Relaxed structures from a DFT study of S on Te's site at the coherent twin boundary on (111) in CdTe (F-43m)

They can include metastable forms and reference structures, such as a clean host or a free molecule. Learned potentials proposed many of the starting structures, and made any amorphous part.

A guest at one site (Cd120STe119), relaxed in r2SCAN:
240
Lattice="13.9106 -8.0313 0 0 16.0625 0 0 0 37.8799" pbc="T T T"
Cd 11.591 -4.02 -0.003
Cd 4.635 0.005 -0.001
Cd 9.275 0.001 0.005
Cd 2.322 4.011 -0.002
Cd 11.6 4.017 -0.002
Cd 4.638 8.032 0.004
Cd 9.278 8.037 -0.002
Cd 2.314 12.049 -0.003
Cd 0.002 0.001 0.233
Te 11.632 -4.073 2.834
Te 6.948 -4.009 2.831
S 0.002 0.002 2.833
Te 4.568 -0.002 2.836
Te 9.276 0.001 2.843
Te 2.282 3.957 2.835
Te 6.966 4.022 2.831
Te 11.624 4.079 2.835
Te 0.002 8.022 2.831
Te 4.638 8.032 2.843
Te 9.345 8.028 2.835
Te 2.289 12.11 2.834
Cd 2.128 -1.228 3.695
Cd 0.001 2.458 3.697
Cd 11.787 6.805 3.694
Cd 9.271 -5.351 3.762
Cd 11.6 -1.378 3.765
Cd 6.919 -1.322 3.764
Cd 4.643 2.681 3.762
Cd 9.307 2.702 3.765
Cd 2.315 6.652 3.764
Cd 6.994 6.71 3.764
Cd 0.001 10.706 3.762
Cd 4.607 10.734 3.765
Te 2.285 -1.317 6.547
Te 0.002 2.637 6.548
Te 11.628 6.714 6.547
Te 9.276 -5.353 6.604
Te 6.949 -1.33 6.604
Te 11.591 -1.348 6.604
Te 4.638 2.678 6.605
Te 9.286 2.682 6.604
Te 2.323 6.683 6.604
Te 6.964 6.702 6.603
Te 0.002 10.712 6.604
Te 4.628 10.713 6.604
Cd 4.607 -2.657 7.513
Cd 0.001 5.32 7.512
Cd 9.306 5.374 7.513
Cd 11.597 -6.694 7.557
Cd 9.265 -2.678 7.554
Cd 2.317 1.337 7.557
Cd 6.96 1.349 7.554
Cd 11.601 1.333 7.553
Cd 4.648 5.354 7.554
Cd 2.313 9.364 7.553
Cd 6.954 9.381 7.553
Cd 0.001 13.392 7.558
Te 11.592 -6.691 10.399
Te 4.625 -2.67 10.369
Te 9.268 -2.675 10.399
Te 2.319 1.34 10.399
Te 6.959 1.344 10.399
Te 11.594 1.334 10.398
Te 0 5.341 10.368
Te 4.642 5.356 10.399
Te 9.285 5.362 10.369
Te 2.317 9.365 10.399
Te 6.951 9.375 10.398
Te 0 13.386 10.4
Cd 9.271 -5.352 11.346
Cd 2.318 -1.337 11.349
Cd 6.943 -1.338 11.336
Cd 11.599 -1.348 11.336
Cd 0 2.677 11.35
Cd 4.639 2.679 11.346
Cd 9.28 2.688 11.336
Cd 2.312 6.683 11.336
Cd 6.967 6.694 11.336
Cd 11.592 6.694 11.349
Cd 0 10.706 11.346
Cd 4.631 10.72 11.336
Te 9.273 -5.353 14.187
Te 2.318 -1.338 14.189
Te 6.951 -1.339 14.179
Te 11.594 -1.341 14.179
Te -0.001 2.678 14.189
Te 4.637 2.678 14.187
Te 9.274 2.681 14.179
Te 2.316 6.691 14.179
Te 6.958 6.693 14.179
Te 11.591 6.693 14.188
Te 0 10.708 14.187
Te 4.635 10.712 14.179
Cd 6.953 -4.014 15.134
Cd 11.59 -4.014 15.137
Cd -0.001 0 15.137
Cd 4.637 0.001 15.137
Cd 9.273 0.001 15.123
Cd 2.319 4.017 15.137
Cd 6.956 4.017 15.134
Cd 11.592 4.015 15.137
Cd -0.001 8.03 15.134
Cd 4.636 8.032 15.123
Cd 9.272 8.032 15.137
Cd 2.318 12.046 15.137
Te 6.954 -4.015 17.976
Te 11.591 -4.015 17.978
Te -0.001 0 17.979
Te 4.637 0 17.979
Te 9.273 0 17.968
Te 2.318 4.016 17.979
Te 6.955 4.016 17.976
Te 11.591 4.015 17.978
Te -0.001 8.03 17.976
Te 4.636 8.031 17.968
Te 9.272 8.032 17.978
Te 2.318 12.046 17.979
Cd 11.591 -6.693 18.928
Cd 4.636 -2.677 18.928
Cd 9.272 -2.675 18.925
Cd 2.318 1.338 18.928
Cd 6.957 1.338 18.925
Cd 11.59 1.336 18.925
Cd -0.001 5.354 18.928
Cd 4.637 5.356 18.925
Cd 9.273 5.354 18.927
Cd 2.319 9.367 18.926
Cd 6.952 9.369 18.925
Cd -0.001 13.385 18.928
Te 11.592 -6.693 21.77
Te 4.636 -2.678 21.769
Te 9.273 -2.676 21.768
Te 2.318 1.338 21.77
Te 6.956 1.338 21.768
Te 11.591 1.337 21.768
Te -0.001 5.353 21.769
Te 4.637 5.355 21.768
Te 9.273 5.354 21.769
Te 2.319 9.368 21.768
Te 6.953 9.369 21.768
Te -0.001 13.385 21.77
Cd 9.272 -5.354 22.716
Cd 2.318 -1.339 22.72
Cd 6.954 -1.339 22.72
Cd 11.592 -1.34 22.72
Cd -0.001 2.676 22.72
Cd 4.637 2.677 22.716
Cd 9.273 2.677 22.72
Cd 2.318 6.691 22.72
Cd 6.955 6.692 22.72
Cd 11.592 6.692 22.72
Cd -0.001 10.706 22.716
Cd 4.636 10.708 22.72
Te 9.274 -5.356 25.558
Te 2.318 -1.34 25.562
Te 6.954 -1.341 25.562
Te 11.594 -1.34 25.562
Te 0 2.676 25.562
Te 4.636 2.676 25.559
Te 9.273 2.678 25.561
Te 2.316 6.691 25.562
Te 6.956 6.69 25.561
Te 11.592 6.692 25.562
Te 0 10.708 25.559
Te 4.637 10.709 25.562
Cd 6.958 -4.018 26.518
Cd 11.591 -4.018 26.517
Cd 0 -0.001 26.515
Cd 4.636 0 26.517
Cd 9.273 -0.001 26.51
Cd 2.319 4.014 26.517
Cd 6.952 4.013 26.518
Cd 11.593 4.015 26.516
Cd -0.001 8.034 26.518
Cd 4.636 8.03 26.51
Cd 9.274 8.031 26.516
Cd 2.317 12.046 26.517
Te 6.965 -4.022 29.365
Te 11.594 -4.017 29.364
Te 0 -0.001 29.362
Te 4.636 -0.002 29.364
Te 9.274 -0.001 29.356
Te 2.317 4.014 29.364
Te 6.946 4.009 29.365
Te 11.592 4.016 29.364
Te 0 8.042 29.365
Te 4.637 8.031 29.356
Te 9.275 8.03 29.363
Te 2.319 12.048 29.364
Cd 9.283 -5.36 30.328
Cd 2.317 -1.338 30.316
Cd 6.957 -1.342 30.305
Cd 11.594 -1.337 30.306
Cd 0.001 2.675 30.316
Cd 4.628 2.671 30.328
Cd 9.271 2.676 30.305
Cd 2.317 6.695 30.305
Cd 6.954 6.689 30.305
Cd 11.594 6.693 30.315
Cd 0 10.718 30.328
Cd 4.64 10.708 30.305
Te 6.96 -1.343 33.146
Te 11.594 -1.334 33.146
Te 9.269 2.675 33.145
Te 2.318 6.698 33.145
Te 6.952 6.689 33.145
Te 4.643 10.707 33.146
Te 9.296 -5.367 33.171
Te 2.318 -1.338 33.158
Te 0.001 2.676 33.158
Te 4.616 2.664 33.171
Te 11.594 6.693 33.157
Te 0.001 10.733 33.171
Cd 11.616 -6.706 34.142
Cd 4.641 -2.679 34.093
Cd 9.28 -2.68 34.093
Cd 2.296 1.325 34.142
Cd 6.951 1.335 34.093
Cd 11.592 1.344 34.093
Cd 0.001 5.358 34.093
Cd 4.632 5.351 34.093
Cd 9.272 5.352 34.093
Cd 2.319 9.376 34.093
Cd 6.961 9.366 34.092
Cd 0.001 13.412 34.141
Te 4.636 -2.675 36.931
Te 9.278 -2.677 36.934
Te 6.955 1.336 36.934
Te 11.592 1.342 36.934
Te 0.002 5.352 36.931
Te 4.635 5.355 36.934
Te 9.278 5.356 36.931
Te 2.321 9.374 36.934
Te 6.959 9.368 36.933
Te 11.635 -6.716 36.99
Te 2.279 1.315 36.991
Te 0.001 13.434 36.99
Cd 6.955 -4.014 37.872
Cd 6.959 4.017 37.871
Cd 0.001 8.03 37.872

A guest at one site (Cd120STe119), relaxed in r2SCAN:
240
Lattice="13.9106 -8.0313 0 0 16.0625 0 0 0 37.8799" pbc="T T T"
Cd 9.274 0.001 -0.002
Cd 4.637 8.032 -0.002
Te 6.957 -4.015 2.834
Te 11.592 -4.014 2.834
Te 0 0.001 2.835
Te 4.637 0.001 2.834
Te 9.274 0.001 2.84
Te 2.318 4.017 2.834
Te 6.954 4.016 2.834
Te 11.592 4.017 2.834
Te 0 8.034 2.834
Te 4.637 8.032 2.84
Te 9.274 8.032 2.834
Te 2.319 12.048 2.833
Cd 9.275 -5.354 3.784
Cd 2.319 -1.338 3.783
Cd 6.954 -1.339 3.786
Cd 11.594 -1.338 3.786
Cd 0 2.679 3.783
Cd 4.636 2.677 3.785
Cd 9.273 2.68 3.786
Cd 2.316 6.693 3.786
Cd 6.957 6.692 3.786
Cd 11.592 6.693 3.783
Cd 0 10.711 3.784
Cd 4.637 10.712 3.786
Te 9.277 -5.355 6.626
Te 2.318 -1.337 6.625
Te 6.95 -1.34 6.628
Te 11.597 -1.341 6.628
Te 0 2.677 6.626
Te 4.634 2.676 6.626
Te 9.275 2.684 6.628
Te 2.314 6.69 6.628
Te 6.961 6.691 6.628
Te 11.593 6.694 6.626
Te 0 10.712 6.626
Te 4.636 10.715 6.628
Cd 11.596 -6.694 7.583
Cd 4.63 -2.672 7.596
Cd 9.273 -2.676 7.574
Cd 2.316 1.337 7.583
Cd 6.957 1.34 7.574
Cd 11.592 1.338 7.574
Cd 0 5.347 7.596
Cd 4.638 5.356 7.574
Cd 9.281 5.359 7.597
Cd 2.319 9.37 7.574
Cd 6.955 9.371 7.574
Cd 0 13.39 7.583
Te 11.593 -6.693 10.431
Te 4.616 -2.665 10.445
Te 9.269 -2.676 10.42
Te 2.319 1.338 10.43
Te 6.959 1.342 10.42
Te 11.594 1.334 10.42
Te 0 5.33 10.445
Te 4.642 5.355 10.42
Te 9.296 5.366 10.445
Te 2.317 9.365 10.42
Te 6.953 9.373 10.419
Te 0 13.386 10.43
Cd 9.271 -5.353 11.369
Cd 2.295 -1.325 11.414
Cd 6.951 -1.336 11.367
Cd 11.592 -1.344 11.367
Cd 0 2.65 11.414
Cd 4.64 2.679 11.369
Cd 9.279 2.679 11.367
Cd 2.319 6.687 11.367
Cd 6.96 6.696 11.367
Cd 11.616 6.706 11.414
Cd 0 10.704 11.369
Cd 4.633 10.71 11.367
Te 9.277 -5.357 14.206
Te 6.954 -1.337 14.208
Te 11.591 -1.342 14.208
Te 4.634 2.675 14.206
Te 9.277 2.677 14.208
Te 2.32 6.689 14.208
Te 6.958 6.695 14.208
Te 0.001 10.711 14.206
Te 4.634 10.708 14.207
Te 2.277 -1.315 14.262
Te 0.001 2.628 14.262
Te 11.634 6.716 14.262
Cd 6.958 -4.017 15.145
Cd 6.954 4.014 15.145
Cd 0 8.033 15.145
Cd 11.6 -4.017 15.152
Cd 4.633 -0.006 15.152
Cd 9.274 -0.001 15.159
Cd 2.312 4.015 15.152
Cd 11.59 4.021 15.152
Cd 4.637 8.031 15.159
Cd 9.278 8.025 15.152
Cd 2.322 12.053 15.152
Cd 0 -0.001 15.386
Te 11.624 -4.078 17.989
Te 6.964 -4.022 17.984
S 0.001 -0.001 17.985
Te 4.568 0.003 17.988
Te 9.274 -0.001 17.997
Te 2.287 3.954 17.989
Te 6.946 4.01 17.985
Te 11.63 4.073 17.989
Te 0 8.041 17.985
Te 4.637 8.031 17.997
Te 9.343 8.034 17.989
Te 2.281 12.104 17.988
Cd 11.784 -6.804 18.847
Cd 2.127 1.228 18.846
Cd 0 13.605 18.846
Cd 4.641 -2.68 18.917
Cd 9.305 -2.703 18.92
Cd 6.918 1.323 18.919
Cd 11.598 1.377 18.919
Cd 4.606 5.329 18.92
Cd 0 5.358 18.917
Cd 9.27 5.351 18.917
Cd 2.313 9.409 18.919
Cd 6.992 9.354 18.919
Te 11.626 -6.713 21.699
Te 2.284 1.318 21.699
Te 0 13.424 21.699
Te 4.636 -2.678 21.76
Te 9.284 -2.681 21.759
Te 6.947 1.33 21.759
Te 11.589 1.349 21.759
Te 0 5.353 21.76
Te 4.626 5.35 21.759
Te 9.274 5.354 21.76
Te 2.321 9.38 21.759
Te 6.963 9.362 21.759
Cd 9.305 -5.373 22.664
Cd 2.313 -1.336 22.704
Cd 6.958 -1.349 22.704
Cd 11.598 -1.332 22.704
Cd 0 2.67 22.705
Cd 4.605 2.658 22.664
Cd 9.264 2.678 22.705
Cd 2.312 6.7 22.704
Cd 6.952 6.683 22.705
Cd 11.597 6.695 22.705
Cd 0 10.744 22.664
Cd 4.646 10.709 22.704
Te 9.287 -5.363 25.514
Te 2.318 -1.339 25.541
Te 6.958 -1.343 25.544
Te 11.594 -1.335 25.544
Te 0 2.676 25.541
Te 4.623 2.669 25.514
Te 9.269 2.676 25.545
Te 2.316 6.696 25.544
Te 6.952 6.689 25.545
Te 11.593 6.692 25.541
Te 0 10.723 25.514
Te 4.641 10.707 25.544
Cd 6.97 -4.025 26.484
Cd 11.591 -4.016 26.491
Cd 0 -0.001 26.496
Cd 4.638 0 26.491
Cd 9.273 -0.001 26.496
Cd 2.319 4.016 26.491
Cd 6.94 4.006 26.484
Cd 11.592 4.014 26.491
Cd 0 8.048 26.484
Cd 4.636 8.031 26.496
Cd 9.272 8.031 26.491
Cd 2.318 12.045 26.491
Te 6.96 -4.018 29.333
Te 11.591 -4.015 29.338
Te 0 0 29.342
Te 4.637 0 29.338
Te 9.274 0 29.342
Te 2.319 4.016 29.338
Te 6.95 4.013 29.333
Te 11.592 4.015 29.338
Te 0 8.037 29.333
Te 4.637 8.031 29.342
Te 9.273 8.032 29.338
Te 2.318 12.046 29.338
Cd 9.275 -5.355 30.292
Cd 2.319 -1.339 30.288
Cd 6.955 -1.342 30.287
Cd 11.595 -1.337 30.287
Cd 0 2.678 30.289
Cd 4.636 2.676 30.292
Cd 9.271 2.679 30.287
Cd 2.315 6.695 30.287
Cd 6.955 6.689 30.287
Cd 11.591 6.692 30.289
Cd 0 10.71 30.292
Cd 4.64 10.71 30.287
Te 9.274 -5.354 33.133
Te 2.319 -1.338 33.13
Te 6.955 -1.339 33.129
Te 11.593 -1.338 33.129
Te 0 2.678 33.13
Te 4.637 2.678 33.133
Te 9.273 2.678 33.129
Te 2.317 6.693 33.129
Te 6.955 6.692 33.129
Te 11.591 6.693 33.13
Te 0 10.709 33.133
Te 4.637 10.709 33.129
Cd 11.593 -6.693 34.08
Cd 4.637 -2.677 34.081
Cd 9.274 -2.675 34.08
Cd 2.318 1.339 34.08
Cd 6.956 1.338 34.08
Cd 11.591 1.339 34.08
Cd 0 5.355 34.081
Cd 4.636 5.356 34.08
Cd 9.273 5.354 34.081
Cd 2.32 9.37 34.08
Cd 6.954 9.369 34.08
Cd 0 13.387 34.08
Te 11.592 -6.692 36.922
Te 4.637 -2.676 36.922
Te 9.274 -2.675 36.922
Te 2.318 1.339 36.922
Te 6.956 1.339 36.922
Te 11.591 1.339 36.922
Te 0 5.356 36.922
Te 4.637 5.356 36.922
Te 9.273 5.355 36.922
Te 2.319 9.37 36.922
Te 6.954 9.37 36.922
Te 0 13.387 36.922
Cd 6.956 -4.015 37.872
Cd 11.592 -4.014 37.871
Cd 0 0.001 37.873
Cd 4.637 0.001 37.871
Cd 2.319 4.017 37.871
Cd 6.954 4.016 37.872
Cd 11.592 4.016 37.871
Cd 0 8.033 37.872
Cd 9.273 8.032 37.872
Cd 2.319 12.048 37.871
